Relaxed surfaces of TiTaO4 (Cmmm)

Miller indices refer to the conventional cell with roughly a = 6.7 Å, b = 6.6 Å, c = 3.0 Å. A slab's termination, or an adsorbate's site, needn't be the most stable one. Unless it was free, the lattice is the bulk crystal's, which may come from another functional.

A (010) slab (16 O, 4 Ta and 4 Ti atoms, net moment 3.9 μB), relaxed in r2SCAN:
24
Lattice="3.0331 0 0 0 6.5887 0 0 0 27.6516" pbc="T T F"
O 0 0 7.409
Ta 1.517 0 8.571
O 1.517 2.009 8.631
O 1.517 4.58 8.631
Ti 0 3.294 8.996
O 0 0 9.998
O 0 3.294 10.875
Ti 0 0 11.981
O 1.517 1.332 12.105
O 1.517 5.257 12.105
Ta 1.517 3.294 12.275
O 0 3.294 13.584
O 0 0 14.068
Ta 1.517 0 15.376
O 1.517 1.963 15.546
O 1.517 4.626 15.546
Ti 0 3.294 15.671
O 0 0 16.777
O 0 3.294 17.653
Ti 0 0 18.655
O 1.517 1.285 19.02
O 1.517 5.303 19.02
Ta 1.517 3.294 19.081
O 0 3.294 20.243
